Relaxed structures from a DFT study of the reaction Si3H8(g) → Si3H7* + H* (dissociative adsorption) at neighbouring atoms of two dimers in one row (bare Si and bare Si) on clean Si(001)-2×1

They can include metastable forms and reference structures, such as a clean host or a free molecule. Learned potentials proposed many of the starting structures, and made any amorphous part.

A slab (H40Si115), relaxed in r2SCAN+rVV10 with the first 64 atoms held:
155
Lattice="15.3748 0 0 0 15.3748 0 0 0 27.5" pbc="T T F"
H 1.922 0.789 6
H 5.766 0.789 6
H 9.609 0.789 6
H 13.453 0.789 6
H 1.922 3.055 6
H 5.766 3.055 6
H 9.609 3.055 6
H 13.453 3.055 6
H 1.922 4.633 6
H 5.766 4.633 6
H 9.609 4.633 6
H 13.453 4.633 6
H 1.922 6.899 6
H 5.766 6.899 6
H 9.609 6.899 6
H 13.453 6.899 6
H 1.922 8.476 6
H 5.766 8.476 6
H 9.609 8.476 6
H 13.453 8.476 6
H 1.922 10.742 6
H 5.766 10.742 6
H 9.609 10.742 6
H 13.453 10.742 6
H 1.922 12.32 6
H 5.766 12.32 6
H 9.609 12.32 6
H 13.453 12.32 6
H 1.922 14.586 6
H 5.766 14.586 6
H 9.609 14.586 6
H 13.453 14.586 6
Si 1.922 1.922 6.968
Si 5.766 1.922 6.968
Si 9.609 1.922 6.968
Si 13.453 1.922 6.968
Si 1.922 5.766 6.968
Si 5.766 5.766 6.968
Si 9.609 5.766 6.968
Si 13.453 5.766 6.968
Si 1.922 9.609 6.968
Si 5.766 9.609 6.968
Si 9.609 9.609 6.968
Si 13.453 9.609 6.968
Si 1.922 13.453 6.968
Si 5.766 13.453 6.968
Si 9.609 13.453 6.968
Si 13.453 13.453 6.968
Si 0 1.922 8.327
Si 3.844 1.922 8.327
Si 7.687 1.922 8.327
Si 11.531 1.922 8.327
Si 0 5.766 8.327
Si 3.844 5.766 8.327
Si 7.687 5.766 8.327
Si 11.531 5.766 8.327
Si 0 9.609 8.327
Si 3.844 9.609 8.327
Si 7.687 9.609 8.327
Si 11.531 9.609 8.327
Si 0 13.453 8.327
Si 3.844 13.453 8.327
Si 7.687 13.453 8.327
Si 11.531 13.453 8.327
Si 3.866 -0.001 9.69
Si 7.633 -0.001 9.691
Si 11.541 0.002 9.692
Si 15.308 -0.001 9.685
Si 3.902 3.841 9.676
Si 7.667 3.845 9.682
Si 11.59 3.844 9.683
Si 15.358 3.842 9.682
Si 3.862 7.688 9.683
Si 7.629 7.688 9.679
Si 11.554 7.687 9.678
Si 15.314 7.687 9.678
Si 3.908 11.532 9.68
Si 7.673 11.532 9.689
Si 11.59 11.53 9.685
Si 15.361 11.533 9.684
Si 1.951 3.84 10.939
Si 9.632 3.847 10.944
Si 1.893 7.689 10.938
Si 9.589 7.71 10.932
Si 1.955 11.533 10.939
Si 1.891 15.371 10.939
Si 9.638 11.546 10.953
Si 9.582 15.368 10.968
Si 5.786 3.831 11.13
Si 13.482 3.833 11.136
Si 5.742 7.695 11.135
Si 13.43 7.689 11.134
Si 5.789 11.54 11.139
Si 13.484 11.539 11.134
Si 13.421 15.367 11.146
Si 5.744 15.363 11.151
Si 9.625 5.787 12.243
Si 1.922 1.919 12.266
Si 9.614 1.934 12.282
Si 1.92 5.765 12.26
Si 1.921 9.61 12.266
Si 9.604 9.615 12.261
Si 1.923 13.452 12.272
Si 9.604 13.454 12.304
Si 5.738 5.758 12.52
Si 13.467 5.758 12.53
Si 5.762 9.616 12.543
Si 13.455 9.616 12.531
Si 5.764 1.918 12.551
Si 13.451 1.916 12.553
Si 5.789 13.446 12.572
Si 13.437 13.448 12.561
Si 7.777 5.784 13.737
Si 0.106 1.807 13.804
Si 7.785 1.796 13.817
Si 3.735 2.023 13.801
Si 11.425 2.003 13.811
Si 11.433 5.636 13.765
Si 3.729 5.656 13.802
Si 0.108 5.866 13.797
Si 0.101 9.505 13.795
Si 3.738 9.722 13.803
Si 7.803 9.658 13.764
Si 11.422 9.764 13.758
Si 3.746 13.341 13.802
Si 11.424 13.3 13.844
Si 7.826 13.472 13.819
Si 0.1 13.558 13.801
Si 0.992 3.836 14.533
Si 8.707 3.8 14.538
Si 2.853 7.692 14.534
Si 0.987 11.532 14.537
Si 10.544 15.336 14.542
Si 2.853 15.366 14.536
Si 10.78 7.706 14.633
Si 8.404 7.706 14.951
Si 8.48 11.539 15.016
Si 8.321 15.337 15.216
Si 3.216 3.839 15.261
Si 10.926 3.844 15.254
Si 0.623 7.687 15.252
Si 3.212 11.532 15.265
Si 10.909 11.492 15.319
Si 0.629 15.369 15.265
H 11.424 7.734 16.262
H 7.804 11.502 16.35
Si 7.851 7.64 17.225
H 6.472 8.147 17.456
H 7.93 6.232 17.705
Si 11.52 8.1 17.788
H 12.674 9.025 17.833
H 9.341 10.337 18.161
H 11.871 6.774 18.351
Si 9.419 8.884 18.444
H 9.301 8.64 19.907

A slab (H40Si115), relaxed in r2SCAN+rVV10 with the first 64 atoms held:
155
Lattice="15.3748 0 0 0 15.3748 0 0 0 27.5" pbc="T T F"
H 1.922 0.789 6
H 5.766 0.789 6
H 9.609 0.789 6
H 13.453 0.789 6
H 1.922 3.055 6
H 5.766 3.055 6
H 9.609 3.055 6
H 13.453 3.055 6
H 1.922 4.633 6
H 5.766 4.633 6
H 9.609 4.633 6
H 13.453 4.633 6
H 1.922 6.899 6
H 5.766 6.899 6
H 9.609 6.899 6
H 13.453 6.899 6
H 1.922 8.476 6
H 5.766 8.476 6
H 9.609 8.476 6
H 13.453 8.476 6
H 1.922 10.742 6
H 5.766 10.742 6
H 9.609 10.742 6
H 13.453 10.742 6
H 1.922 12.32 6
H 5.766 12.32 6
H 9.609 12.32 6
H 13.453 12.32 6
H 1.922 14.586 6
H 5.766 14.586 6
H 9.609 14.586 6
H 13.453 14.586 6
Si 1.922 1.922 6.968
Si 5.766 1.922 6.968
Si 9.609 1.922 6.968
Si 13.453 1.922 6.968
Si 1.922 5.766 6.968
Si 5.766 5.766 6.968
Si 9.609 5.766 6.968
Si 13.453 5.766 6.968
Si 1.922 9.609 6.968
Si 5.766 9.609 6.968
Si 9.609 9.609 6.968
Si 13.453 9.609 6.968
Si 1.922 13.453 6.968
Si 5.766 13.453 6.968
Si 9.609 13.453 6.968
Si 13.453 13.453 6.968
Si 0 1.922 8.327
Si 3.844 1.922 8.327
Si 7.687 1.922 8.327
Si 11.531 1.922 8.327
Si 0 5.766 8.327
Si 3.844 5.766 8.327
Si 7.687 5.766 8.327
Si 11.531 5.766 8.327
Si 0 9.609 8.327
Si 3.844 9.609 8.327
Si 7.687 9.609 8.327
Si 11.531 9.609 8.327
Si 0 13.453 8.327
Si 3.844 13.453 8.327
Si 7.687 13.453 8.327
Si 11.531 13.453 8.327
Si 3.866 -0.001 9.688
Si 7.628 -0.001 9.686
Si 11.545 0.002 9.687
Si 15.314 0.001 9.681
Si 3.895 3.841 9.677
Si 7.662 3.845 9.68
Si 11.586 3.845 9.683
Si 15.355 3.84 9.678
Si 3.861 7.688 9.683
Si 7.629 7.691 9.681
Si 11.552 7.689 9.681
Si 15.314 7.689 9.677
Si 3.906 11.532 9.682
Si 7.68 11.525 9.7
Si 11.593 11.528 9.688
Si 15.365 11.533 9.684
Si 1.942 3.839 10.939
Si 9.626 3.839 10.942
Si 1.891 7.69 10.937
Si 9.587 7.708 10.94
Si 1.955 11.53 10.948
Si 1.894 15.372 10.941
Si 9.653 11.524 10.974
Si 9.58 15.363 10.952
Si 13.426 0.003 11.136
Si 5.78 3.83 11.126
Si 13.48 3.837 11.131
Si 5.741 7.699 11.136
Si 13.43 7.692 11.132
Si 5.787 11.54 11.141
Si 13.489 11.541 11.134
Si 5.743 15.364 11.15
Si 9.608 5.781 12.243
Si 1.92 1.918 12.267
Si 9.604 1.923 12.275
Si 1.906 5.763 12.251
Si 1.927 9.607 12.271
Si 9.611 9.588 12.314
Si 1.925 13.454 12.274
Si 9.595 13.454 12.287
Si 5.761 1.919 12.55
Si 13.453 1.922 12.549
Si 5.727 5.759 12.511
Si 13.473 5.762 12.522
Si 5.752 9.62 12.549
Si 13.482 9.617 12.533
Si 13.452 13.462 12.544
Si 5.788 13.448 12.572
Si 7.755 5.787 13.739
Si 0.106 1.814 13.804
Si 7.781 1.791 13.815
Si 3.735 2.028 13.803
Si 11.422 2.028 13.8
Si 3.704 5.66 13.761
Si 11.439 5.665 13.752
Si 0.106 5.881 13.8
Si 0.117 9.484 13.803
Si 3.721 9.703 13.799
Si 7.783 9.663 13.782
Si 11.487 9.775 13.822
Si 3.746 13.344 13.805
Si 11.43 13.363 13.797
Si 7.827 13.489 13.816
Si 0.102 13.561 13.8
Si 0.988 3.85 14.521
Si 8.693 3.804 14.533
Si 10.739 7.729 14.541
Si 0.977 11.525 14.521
Si 2.855 15.37 14.539
Si 10.528 15.373 14.529
Si 2.909 7.675 14.68
Si 8.393 7.707 14.949
Si 8.481 11.556 15.014
Si 3.213 3.859 15.24
Si 10.915 3.866 15.235
Si 3.193 11.528 15.243
Si 8.31 15.343 15.239
Si 0.595 7.678 15.304
Si 10.906 11.566 15.257
Si 0.631 15.373 15.257
H 3.784 7.4 16.204
H 5.835 10.056 16.267
H 7.872 11.545 16.38
Si 7.819 7.763 17.224
Si 5.968 9.192 17.468
Si 3.928 8.065 17.604
H 7.513 6.404 17.747
H 2.742 8.932 17.774
H 8.945 8.328 18.015
H 3.86 6.887 18.501
H 6.082 10.055 18.674

A slab (H40Si115), relaxed in r2SCAN+rVV10 with the first 64 atoms held:
155
Lattice="15.3748 0 0 0 15.3748 0 0 0 27.5" pbc="T T F"
H 1.922 0.789 6
H 5.766 0.789 6
H 9.609 0.789 6
H 13.453 0.789 6
H 1.922 3.055 6
H 5.766 3.055 6
H 9.609 3.055 6
H 13.453 3.055 6
H 1.922 4.633 6
H 5.766 4.633 6
H 9.609 4.633 6
H 13.453 4.633 6
H 1.922 6.899 6
H 5.766 6.899 6
H 9.609 6.899 6
H 13.453 6.899 6
H 1.922 8.476 6
H 5.766 8.476 6
H 9.609 8.476 6
H 13.453 8.476 6
H 1.922 10.742 6
H 5.766 10.742 6
H 9.609 10.742 6
H 13.453 10.742 6
H 1.922 12.32 6
H 5.766 12.32 6
H 9.609 12.32 6
H 13.453 12.32 6
H 1.922 14.586 6
H 5.766 14.586 6
H 9.609 14.586 6
H 13.453 14.586 6
Si 1.922 1.922 6.968
Si 5.766 1.922 6.968
Si 9.609 1.922 6.968
Si 13.453 1.922 6.968
Si 1.922 5.766 6.968
Si 5.766 5.766 6.968
Si 9.609 5.766 6.968
Si 13.453 5.766 6.968
Si 1.922 9.609 6.968
Si 5.766 9.609 6.968
Si 9.609 9.609 6.968
Si 13.453 9.609 6.968
Si 1.922 13.453 6.968
Si 5.766 13.453 6.968
Si 9.609 13.453 6.968
Si 13.453 13.453 6.968
Si 0 1.922 8.327
Si 3.844 1.922 8.327
Si 7.687 1.922 8.327
Si 11.531 1.922 8.327
Si 0 5.766 8.327
Si 3.844 5.766 8.327
Si 7.687 5.766 8.327
Si 11.531 5.766 8.327
Si 0 9.609 8.327
Si 3.844 9.609 8.327
Si 7.687 9.609 8.327
Si 11.531 9.609 8.327
Si 0 13.453 8.327
Si 3.844 13.453 8.327
Si 7.687 13.453 8.327
Si 11.531 13.453 8.327
Si 3.864 0 9.688
Si 7.628 -0.001 9.685
Si 11.545 0.002 9.689
Si 15.312 0.001 9.681
Si 3.891 3.84 9.674
Si 7.667 3.843 9.676
Si 11.594 3.846 9.686
Si 15.351 3.842 9.681
Si 3.858 7.688 9.679
Si 7.634 7.691 9.679
Si 11.557 7.69 9.684
Si 15.312 7.689 9.679
Si 3.901 11.533 9.678
Si 7.683 11.526 9.697
Si 11.593 11.525 9.695
Si 15.358 11.532 9.686
Si 1.892 0.001 10.94
Si 1.939 3.84 10.939
Si 9.632 3.835 10.938
Si 1.889 7.691 10.936
Si 9.592 7.708 10.939
Si 1.949 11.534 10.943
Si 9.651 11.519 10.981
Si 9.58 15.361 10.953
Si 13.427 0.002 11.141
Si 5.781 3.821 11.112
Si 13.483 3.848 11.148
Si 5.741 7.696 11.122
Si 13.433 7.693 11.145
Si 5.787 11.549 11.126
Si 5.742 15.367 11.145
Si 13.487 11.53 11.151
Si 9.622 5.776 12.233
Si 1.917 1.921 12.27
Si 9.605 1.921 12.275
Si 1.904 5.764 12.251
Si 1.921 9.611 12.264
Si 9.605 9.58 12.323
Si 1.921 13.457 12.27
Si 9.588 13.45 12.289
Si 5.761 1.919 12.546
Si 5.73 5.748 12.484
Si 5.749 9.627 12.517
Si 13.455 1.924 12.554
Si 13.478 5.776 12.555
Si 13.484 9.605 12.566
Si 5.784 13.453 12.563
Si 13.452 13.458 12.551
Si 3.719 5.653 13.736
Si 7.755 5.78 13.7
Si 0.106 1.82 13.813
Si 7.781 1.795 13.812
Si 3.737 2.033 13.801
Si 11.422 2.025 13.801
Si 11.426 5.674 13.774
Si 0.129 5.893 13.83
Si 0.139 9.48 13.831
Si 3.733 9.723 13.762
Si 7.758 9.664 13.768
Si 11.468 9.745 13.849
Si 3.745 13.352 13.795
Si 11.424 13.362 13.8
Si 7.816 13.49 13.813
Si 0.106 13.561 13.804
Si 2.856 0.002 14.538
Si 8.695 3.808 14.528
Si 1.001 3.852 14.531
Si 0.995 11.528 14.528
Si 10.525 15.373 14.531
Si 2.992 7.686 14.647
Si 10.689 7.716 14.611
Si 8.309 7.7 14.939
Si 8.43 11.55 15.014
Si 3.233 3.867 15.237
Si 10.916 3.859 15.241
Si 3.219 11.529 15.232
Si 10.86 11.562 15.238
Si 8.306 15.345 15.234
Si 0.633 0 15.263
Si 0.684 7.685 15.336
H 4.193 7.418 16.071
H 7.8 11.519 16.369
Si 7.333 7.466 17.062
H 4.843 9.486 17.095
Si 5.042 8.019 17.23
H 7.488 6.06 17.527
H 7.946 8.364 18.082
H 2.587 7.42 19.136
H 4.278 5.673 19.17
Si 4.042 7.136 19.153
H 4.667 7.757 20.347

A slab (H40Si115), relaxed in r2SCAN+rVV10 with the first 64 atoms held:
155
Lattice="15.3748 0 0 0 15.3748 0 0 0 27.5" pbc="T T F"
H 1.922 0.789 6
H 5.766 0.789 6
H 9.609 0.789 6
H 13.453 0.789 6
H 1.922 3.055 6
H 5.766 3.055 6
H 9.609 3.055 6
H 13.453 3.055 6
H 1.922 4.633 6
H 5.766 4.633 6
H 9.609 4.633 6
H 13.453 4.633 6
H 1.922 6.899 6
H 5.766 6.899 6
H 9.609 6.899 6
H 13.453 6.899 6
H 1.922 8.476 6
H 5.766 8.476 6
H 9.609 8.476 6
H 13.453 8.476 6
H 1.922 10.742 6
H 5.766 10.742 6
H 9.609 10.742 6
H 13.453 10.742 6
H 1.922 12.32 6
H 5.766 12.32 6
H 9.609 12.32 6
H 13.453 12.32 6
H 1.922 14.586 6
H 5.766 14.586 6
H 9.609 14.586 6
H 13.453 14.586 6
Si 1.922 1.922 6.968
Si 5.766 1.922 6.968
Si 9.609 1.922 6.968
Si 13.453 1.922 6.968
Si 1.922 5.766 6.968
Si 5.766 5.766 6.968
Si 9.609 5.766 6.968
Si 13.453 5.766 6.968
Si 1.922 9.609 6.968
Si 5.766 9.609 6.968
Si 9.609 9.609 6.968
Si 13.453 9.609 6.968
Si 1.922 13.453 6.968
Si 5.766 13.453 6.968
Si 9.609 13.453 6.968
Si 13.453 13.453 6.968
Si 0 1.922 8.327
Si 3.844 1.922 8.327
Si 7.687 1.922 8.327
Si 11.531 1.922 8.327
Si 0 5.766 8.327
Si 3.844 5.766 8.327
Si 7.687 5.766 8.327
Si 11.531 5.766 8.327
Si 0 9.609 8.327
Si 3.844 9.609 8.327
Si 7.687 9.609 8.327
Si 11.531 9.609 8.327
Si 0 13.453 8.327
Si 3.844 13.453 8.327
Si 7.687 13.453 8.327
Si 11.531 13.453 8.327
Si 3.864 0.001 9.684
Si 7.63 -0.001 9.685
Si 11.547 0.001 9.688
Si 15.316 0.003 9.679
Si 3.894 3.841 9.676
Si 7.673 3.841 9.68
Si 11.593 3.845 9.69
Si 15.348 3.842 9.688
Si 3.86 7.687 9.68
Si 7.643 7.691 9.684
Si 11.56 7.689 9.685
Si 15.314 7.687 9.679
Si 3.896 11.532 9.679
Si 7.669 11.531 9.682
Si 11.586 11.527 9.691
Si 15.353 11.531 9.687
Si 1.895 0.002 10.939
Si 1.941 3.841 10.941
Si 9.635 3.846 10.95
Si 1.891 7.689 10.936
Si 1.944 11.53 10.945
Si 9.601 7.702 10.951
Si 9.629 11.524 10.955
Si 9.583 15.372 10.955
Si 13.431 0.009 11.135
Si 5.786 3.826 11.115
Si 5.746 7.69 11.122
Si 13.437 7.68 11.145
Si 5.785 11.543 11.124
Si 5.741 15.372 11.14
Si 13.478 3.853 11.16
Si 13.478 11.52 11.151
Si 1.924 1.921 12.269
Si 9.608 1.924 12.282
Si 1.911 5.764 12.256
Si 9.646 5.777 12.257
Si 1.92 9.608 12.265
Si 9.609 9.612 12.292
Si 9.573 13.445 12.271
Si 1.923 13.457 12.264
Si 5.764 1.92 12.546
Si 5.746 5.75 12.495
Si 5.753 9.618 12.516
Si 5.772 13.455 12.549
Si 13.476 13.46 12.533
Si 13.458 1.922 12.561
Si 13.462 5.775 12.581
Si 13.483 9.591 12.564
Si 3.728 5.657 13.74
Si 7.776 5.785 13.713
Si 0.116 1.819 13.811
Si 7.784 1.804 13.815
Si 3.743 2.034 13.805
Si 11.427 2.028 13.817
Si 11.409 5.702 13.812
Si 0.131 5.895 13.83
Si 0.137 9.469 13.833
Si 7.773 9.619 13.757
Si 11.439 9.596 13.797
Si 3.734 9.716 13.759
Si 3.742 13.355 13.792
Si 11.439 13.425 13.759
Si 7.799 13.511 13.802
Si 0.116 13.562 13.805
Si 2.859 0.005 14.539
Si 10.491 0.026 14.544
Si 8.706 3.81 14.537
Si 1.006 3.855 14.531
Si 0.994 11.521 14.52
Si 3.001 7.684 14.667
Si 10.773 7.661 14.946
Si 10.753 11.526 14.94
Si 8.361 7.686 14.971
Si 8.353 11.546 14.981
Si 3.237 3.868 15.238
Si 10.917 3.858 15.241
Si 3.216 11.528 15.221
Si 8.275 15.35 15.247
Si 0.636 0.001 15.266
Si 0.685 7.68 15.344
H 4.111 7.414 16.113
H 7.845 11.52 16.385
H 4.839 9.557 16.924
Si 7.278 7.48 17.044
Si 5.007 8.104 17.192
H 7.394 6.081 17.541
H 7.868 8.383 18.075
Si 3.993 7.459 19.2
H 2.572 7.88 19.203
H 4.091 5.986 19.329
H 4.716 8.107 20.322

A slab (H43Si115, net moment 1 μB), relaxed in r2SCAN+rVV10 with the first 64 atoms held:
158
Lattice="15.3748 0 0 0 15.3748 0 0 0 27.5" pbc="T T F"
H 1.922 0.789 6
H 5.766 0.789 6
H 9.609 0.789 6
H 13.453 0.789 6
H 1.922 3.055 6
H 5.766 3.055 6
H 9.609 3.055 6
H 13.453 3.055 6
H 1.922 4.633 6
H 5.766 4.633 6
H 9.609 4.633 6
H 13.453 4.633 6
H 1.922 6.899 6
H 5.766 6.899 6
H 9.609 6.899 6
H 13.453 6.899 6
H 1.922 8.476 6
H 5.766 8.476 6
H 9.609 8.476 6
H 13.453 8.476 6
H 1.922 10.742 6
H 5.766 10.742 6
H 9.609 10.742 6
H 13.453 10.742 6
H 1.922 12.32 6
H 5.766 12.32 6
H 9.609 12.32 6
H 13.453 12.32 6
H 1.922 14.586 6
H 5.766 14.586 6
H 9.609 14.586 6
H 13.453 14.586 6
Si 1.922 1.922 6.968
Si 5.766 1.922 6.968
Si 9.609 1.922 6.968
Si 13.453 1.922 6.968
Si 1.922 5.766 6.968
Si 5.766 5.766 6.968
Si 9.609 5.766 6.968
Si 13.453 5.766 6.968
Si 1.922 9.609 6.968
Si 5.766 9.609 6.968
Si 9.609 9.609 6.968
Si 13.453 9.609 6.968
Si 1.922 13.453 6.968
Si 5.766 13.453 6.968
Si 9.609 13.453 6.968
Si 13.453 13.453 6.968
Si 0 1.922 8.327
Si 3.844 1.922 8.327
Si 7.687 1.922 8.327
Si 11.531 1.922 8.327
Si 0 5.766 8.327
Si 3.844 5.766 8.327
Si 7.687 5.766 8.327
Si 11.531 5.766 8.327
Si 0 9.609 8.327
Si 3.844 9.609 8.327
Si 7.687 9.609 8.327
Si 11.531 9.609 8.327
Si 0 13.453 8.327
Si 3.844 13.453 8.327
Si 7.687 13.453 8.327
Si 11.531 13.453 8.327
Si 3.859 0 9.691
Si 7.631 -0.001 9.687
Si 11.551 0.002 9.69
Si 15.328 0.003 9.689
Si 3.883 3.842 9.686
Si 7.673 3.839 9.68
Si 11.587 3.843 9.684
Si 15.352 3.844 9.69
Si 3.872 7.688 9.671
Si 7.643 7.69 9.676
Si 11.56 7.688 9.679
Si 15.326 7.687 9.678
Si 3.883 11.531 9.688
Si 7.662 11.533 9.676
Si 11.58 11.53 9.682
Si 15.354 11.529 9.689
Si 9.634 3.841 10.95
Si 1.912 7.689 10.929
Si 9.598 7.698 10.939
Si 9.622 11.524 10.941
Si 1.9 0.003 10.97
Si 1.933 3.84 10.97
Si 1.933 11.534 10.973
Si 9.586 15.37 10.957
Si 13.435 0.009 11.14
Si 5.788 3.819 11.114
Si 13.47 3.841 11.145
Si 5.753 7.691 11.116
Si 13.44 7.681 11.133
Si 13.467 11.534 11.135
Si 5.783 11.551 11.121
Si 5.742 15.372 11.142
Si 9.644 5.774 12.248
Si 1.923 1.923 12.302
Si 9.61 1.921 12.289
Si 1.921 5.786 12.257
Si 1.927 9.588 12.263
Si 9.608 9.609 12.266
Si 9.577 13.44 12.265
Si 1.922 13.456 12.297
Si 5.762 5.749 12.484
Si 13.425 5.764 12.548
Si 5.77 9.622 12.503
Si 13.437 9.606 12.531
Si 13.469 13.458 12.537
Si 5.762 1.916 12.55
Si 13.458 1.925 12.564
Si 5.771 13.458 12.553
Si 3.751 5.641 13.732
Si 7.785 5.787 13.716
Si 3.754 9.734 13.745
Si 0.107 1.814 13.826
Si 7.783 1.805 13.819
Si 3.746 2.019 13.813
Si 11.43 2.035 13.825
Si 11.392 5.709 13.808
Si 0.097 5.785 13.764
Si 0.097 9.582 13.764
Si 7.788 9.618 13.751
Si 11.404 9.607 13.779
Si 3.746 13.367 13.803
Si 11.427 13.419 13.755
Si 7.805 13.505 13.799
Si 0.103 13.572 13.818
Si 2.869 0.003 14.548
Si 10.497 0.03 14.547
Si 8.709 3.81 14.543
Si 1.009 11.569 14.53
Si 1.02 3.811 14.55
Si 3.165 7.685 14.644
Si 0.791 7.684 14.986
Si 8.382 7.687 14.972
Si 10.803 7.67 14.99
Si 8.366 11.543 14.984
Si 10.771 11.526 14.999
Si 3.251 3.865 15.243
Si 10.922 3.869 15.248
Si 3.231 11.528 15.229
Si 8.283 15.346 15.24
Si 0.644 0.002 15.27
H 4.195 7.471 16.194
H 0.392 7.685 16.422
H 11.302 7.688 16.398
H 7.842 11.509 16.382
H 11.321 11.545 16.386
H 4.965 9.583 17.018
Si 7.377 7.489 17.082
Si 5.121 8.127 17.279
H 7.501 6.086 17.565
H 8.032 8.379 18.085
Si 4.125 7.491 19.297
H 2.698 7.897 19.298
H 4.228 6.019 19.441
H 4.831 8.153 20.422

A slab (H40Si115), relaxed in r2SCAN+rVV10 with the first 64 atoms held:
155
Lattice="15.3748 0 0 0 15.3748 0 0 0 27.5" pbc="T T F"
H 1.922 0.789 6
H 5.766 0.789 6
H 9.609 0.789 6
H 13.453 0.789 6
H 1.922 3.055 6
H 5.766 3.055 6
H 9.609 3.055 6
H 13.453 3.055 6
H 1.922 4.633 6
H 5.766 4.633 6
H 9.609 4.633 6
H 13.453 4.633 6
H 1.922 6.899 6
H 5.766 6.899 6
H 9.609 6.899 6
H 13.453 6.899 6
H 1.922 8.476 6
H 5.766 8.476 6
H 9.609 8.476 6
H 13.453 8.476 6
H 1.922 10.742 6
H 5.766 10.742 6
H 9.609 10.742 6
H 13.453 10.742 6
H 1.922 12.32 6
H 5.766 12.32 6
H 9.609 12.32 6
H 13.453 12.32 6
H 1.922 14.586 6
H 5.766 14.586 6
H 9.609 14.586 6
H 13.453 14.586 6
Si 1.922 1.922 6.968
Si 5.766 1.922 6.968
Si 9.609 1.922 6.968
Si 13.453 1.922 6.968
Si 1.922 5.766 6.968
Si 5.766 5.766 6.968
Si 9.609 5.766 6.968
Si 13.453 5.766 6.968
Si 1.922 9.609 6.968
Si 5.766 9.609 6.968
Si 9.609 9.609 6.968
Si 13.453 9.609 6.968
Si 1.922 13.453 6.968
Si 5.766 13.453 6.968
Si 9.609 13.453 6.968
Si 13.453 13.453 6.968
Si 0 1.922 8.327
Si 3.844 1.922 8.327
Si 7.687 1.922 8.327
Si 11.531 1.922 8.327
Si 0 5.766 8.327
Si 3.844 5.766 8.327
Si 7.687 5.766 8.327
Si 11.531 5.766 8.327
Si 0 9.609 8.327
Si 3.844 9.609 8.327
Si 7.687 9.609 8.327
Si 11.531 9.609 8.327
Si 0 13.453 8.327
Si 3.844 13.453 8.327
Si 7.687 13.453 8.327
Si 11.531 13.453 8.327
Si 3.864 0.001 9.686
Si 7.629 -0.001 9.685
Si 11.546 0.001 9.687
Si 15.317 0.003 9.678
Si 3.894 3.841 9.677
Si 7.672 3.841 9.68
Si 11.592 3.845 9.69
Si 15.349 3.842 9.687
Si 3.861 7.687 9.681
Si 7.642 7.691 9.684
Si 11.559 7.689 9.685
Si 15.315 7.687 9.678
Si 3.897 11.532 9.679
Si 7.67 11.531 9.683
Si 11.586 11.527 9.691
Si 15.354 11.531 9.687
Si 1.894 0.003 10.94
Si 1.941 3.842 10.941
Si 9.634 3.845 10.949
Si 1.892 7.688 10.936
Si 1.944 11.53 10.945
Si 9.601 7.703 10.951
Si 9.63 11.524 10.956
Si 9.582 15.371 10.955
Si 13.431 0.009 11.133
Si 5.786 3.825 11.116
Si 5.746 7.69 11.123
Si 13.437 7.68 11.143
Si 5.785 11.543 11.126
Si 13.478 11.52 11.149
Si 5.742 15.372 11.143
Si 13.478 3.853 11.158
Si 1.921 1.922 12.27
Si 9.607 1.924 12.281
Si 1.911 5.765 12.257
Si 9.646 5.777 12.256
Si 1.92 9.607 12.265
Si 9.61 9.611 12.292
Si 9.575 13.445 12.273
Si 1.922 13.457 12.264
Si 5.765 1.921 12.549
Si 5.747 5.749 12.497
Si 5.754 9.618 12.518
Si 13.475 13.46 12.529
Si 13.457 1.922 12.557
Si 13.463 5.776 12.578
Si 13.482 9.59 12.561
Si 5.773 13.455 12.553
Si 3.728 5.657 13.741
Si 7.778 5.784 13.715
Si 0.111 1.823 13.812
Si 7.786 1.804 13.817
Si 3.741 2.035 13.804
Si 11.427 2.027 13.813
Si 11.411 5.701 13.809
Si 0.13 5.896 13.831
Si 0.134 9.468 13.831
Si 7.775 9.62 13.758
Si 11.441 9.597 13.796
Si 3.733 9.715 13.759
Si 3.741 13.356 13.793
Si 11.442 13.422 13.758
Si 7.802 13.509 13.805
Si 0.113 13.562 13.802
Si 2.858 0.006 14.539
Si 10.497 0.023 14.544
Si 8.714 3.809 14.537
Si 1.004 3.857 14.532
Si 0.984 11.52 14.517
Si 3 7.684 14.668
Si 10.775 7.661 14.943
Si 10.762 11.525 14.946
Si 8.363 7.685 14.971
Si 8.364 11.544 14.984
Si 3.235 3.869 15.239
Si 10.928 3.857 15.24
Si 3.204 11.528 15.215
Si 8.282 15.349 15.246
Si 0.635 0.001 15.26
Si 0.683 7.681 15.344
H 4.112 7.418 16.114
H 7.853 11.517 16.387
H 4.849 9.568 16.903
Si 7.28 7.484 17.044
Si 5.011 8.117 17.186
H 7.389 6.085 17.543
H 7.871 8.387 18.075
Si 3.994 7.497 19.201
H 2.577 7.932 19.203
H 4.078 6.024 19.341
H 4.725 8.147 20.316
